Relaxed surfaces of RuGa15Bi8P8 (P1)

Miller indices refer to the conventional cell with roughly a = 8.3 Å, b = 13.0 Å, c = 8.3 Å, alpha = 71.3°, beta = 90.0°, gamma = 108.7°. A slab's termination, or an adsorbate's site, needn't be the most stable one. Unless it was free, the lattice is the bulk crystal's, which may come from another functional.

A (121) slab (24 Bi, 45 Ga, 24 P and 3 Ru atoms), relaxed in r2SCAN with the first 32 atoms held:
96
Lattice="11.8075 0 0 5.9083 16.5062 0 0 0 25.2122" pbc="T T F"
Ga 7.402 10.681 11.36
Ga 13.265 10.671 11.37
Bi 11.773 8.37 11.5
P 5.881 0.176 11.573
P 11.807 0.17 11.612
Bi 11.805 4.287 11.575
Ga 13.61 6.313 11.613
Ga 7.707 6.401 11.561
Bi 5.902 8.426 11.598
P 5.908 12.542 11.559
P 11.788 12.537 11.6
Ga 7.088 14.609 11.586
Ga 12.989 14.61 11.587
Bi 5.869 4.346 11.671
Ga 1.493 2.031 11.812
Ga 7.358 2.042 11.803
Ga 10.322 0.325 13.48
Ga 4.414 0.353 13.452
P 3.012 2.283 13.646
Ru 4.131 4.249 13.649
P 8.85 6.315 13.647
Bi 14.739 10.422 13.643
Ga 4.7 12.504 13.622
P 8.848 2.188 13.657
Ga 10.055 4.251 13.652
P 3.018 6.216 13.658
Bi 8.841 10.443 13.651
Ga 10.603 12.505 13.68
Bi 8.836 14.587 13.66
Bi 14.745 14.567 13.654
Ga 10.324 8.178 13.822
Ga 4.417 8.149 13.852
Bi 11.71 8.397 7.033
Bi 5.757 8.397 7.102
Bi 5.735 12.531 7.128
Bi 11.541 12.609 7.111
P 5.697 0.337 7.342
P 11.701 4.392 7.33
P 11.559 0.336 7.388
P 5.859 4.403 7.451
Ga 6.879 14.903 7.788
Ga 12.81 14.911 7.769
Ga 6.764 2.307 7.933
Ga 12.632 2.33 7.909
Ga 13.095 10.568 7.944
Ga 7.255 10.46 8.031
Ga 12.929 6.233 8.081
Ga 7.083 6.284 8.149
Ga 4.416 4.528 9.313
Ga 10.38 4.621 9.279
Ru 10.261 8.425 9.316
Ga 4.242 8.427 9.416
Ga 4.707 0.208 9.487
Ga 10.603 0.26 9.549
Bi 2.958 2.266 9.521
P 2.968 6.397 9.542
P 9.006 6.574 9.541
Bi 8.894 14.599 9.514
Bi 14.797 14.65 9.53
Bi 8.88 2.356 9.555
P 9.012 10.29 9.597
P 14.793 10.493 9.559
Ga 10.39 12.28 9.625
Ga 4.499 12.363 9.594
Bi 5.923 4.216 15.579
Ga 7.446 6.523 15.611
Ga 13.373 6.485 15.626
Bi 5.953 0.084 15.697
Ga 1.764 2.13 15.698
Bi 11.829 4.226 15.737
P 5.93 8.379 15.683
P 11.85 8.362 15.65
P 5.935 12.489 15.677
P 11.826 12.482 15.738
Bi 11.697 0.102 15.803
Ga 7.747 2.119 15.774
Ga 13.079 10.437 15.84
Ga 7.187 10.447 15.851
Ga 13.336 14.319 15.979
Ga 7.38 14.379 15.959
Ga 15.882 12.675 17.136
Ga 10.108 8.251 17.227
Ga 9.957 12.633 17.187
Ga 3.805 0.047 17.3
Ga 4.217 8.318 17.282
Ga 3.891 3.964 17.375
Ga 9.806 3.833 17.456
P 14.882 14.701 17.745
P 8.875 1.724 17.824
P 2.726 2.022 17.865
P 8.752 14.496 17.894
Ru 16.118 16.499 17.939
Bi 8.578 6.203 18.116
Bi 14.611 10.489 18.148
Bi 2.69 6.277 18.152
Bi 8.719 10.421 18.157

A (1-21) slab (24 Bi, 45 Ga, 24 P and 3 Ru atoms), relaxed in r2SCAN with the first 32 atoms held:
96
Lattice="11.8075 0 0 -5.903 16.525 0 0 0 25.192" pbc="T T F"
Ga 1.453 8.166 11.365
Ga 7.398 8.156 11.356
P 3.011 2.181 11.454
P 8.846 2.194 11.549
Ga 1.8 4.228 11.505
P 2.943 6.315 11.548
Bi -2.971 10.45 11.547
Ga 1.179 12.517 11.549
Ga 7.081 12.518 11.548
Bi -2.971 14.584 11.55
Bi 2.928 14.591 11.529
Ga 7.704 4.282 11.591
P 8.919 6.328 11.647
Bi 2.928 10.443 11.568
Ga 7.356 0.344 11.732
Ga 1.491 0.353 11.743
Ga 4.413 2.026 13.387
Ga 10.32 2.055 13.415
P -0.003 0.191 13.608
P 5.879 0.151 13.602
Bi 5.898 4.284 13.618
Bi -0.037 4.38 13.557
Ru -1.775 6.359 13.614
Ga 4.148 6.362 13.612
Bi 5.898 8.439 13.605
P -0.001 12.532 13.617
P 5.88 12.572 13.62
Ga -1.208 14.595 13.613
Ga 4.695 14.653 13.61
Bi -0.038 8.342 13.664
Ga -1.487 10.668 13.808
Ga 4.413 10.698 13.836
Bi -2.823 10.454 7.039
Bi 3.067 10.487 7.045
Bi 9.047 6.226 7.09
Bi 3.205 6.336 7.051
P 3.125 2.005 7.341
P 9.03 2.04 7.331
P -2.878 14.472 7.298
P 3.002 14.531 7.307
Ga 7.799 3.93 7.84
Ga 2.018 4.015 7.788
Ga 2.118 0.001 7.934
Ga 7.95 0.067 7.886
Ga 1.656 8.338 7.939
Ga 7.566 8.305 7.921
Ga -4.101 12.625 8.024
Ga 1.806 12.673 8.028
Ga 4.375 14.332 9.233
Ga -1.557 14.364 9.245
Ru 4.002 2.134 9.395
Ga 4.593 10.41 9.36
Ga -1.31 10.481 9.369
Bi 11.764 0.051 9.506
Bi 5.77 0.187 9.479
Ga 10.048 2.133 9.47
Bi -0.045 4.257 9.478
P 5.865 8.343 9.521
P -0.059 8.403 9.537
P -0.042 12.528 9.492
P 5.847 12.463 9.488
Bi 5.762 4.091 9.593
Ga -1.563 6.525 9.578
Ga 4.339 6.48 9.57
Bi 2.883 2.285 15.628
P 8.875 6.408 15.558
Ga 1.453 12.319 15.553
Ga 7.255 12.349 15.625
Ga 1.182 0.188 15.694
Ga 7.057 0.233 15.687
Bi 8.805 2.289 15.67
P 2.896 6.4 15.652
P -2.98 10.508 15.662
P 3.05 10.527 15.74
Bi -3.001 14.609 15.708
Bi 2.876 14.657 15.66
Ga 7.597 8.442 15.765
Ga 1.732 8.492 15.842
Ga 1.438 4.556 15.902
Ga 7.36 4.568 15.924
Ga -1.117 6.232 17.082
Ga 4.766 6.259 17.104
Ga -1.235 10.577 17.232
Ga 10.945 2.245 17.277
Ga 5.015 2.36 17.277
Ga 4.873 14.842 17.43
Ga -0.984 14.92 17.434
P 0.2 0.257 17.845
P 6.072 0.367 17.831
P 0.072 4.341 17.795
Ru 3.883 10.461 17.755
P 5.983 4.406 17.852
Bi 5.795 8.642 17.931
Bi 5.775 12.302 17.957
Bi 0.163 8.409 18.117
Bi 0.314 12.609 18.08
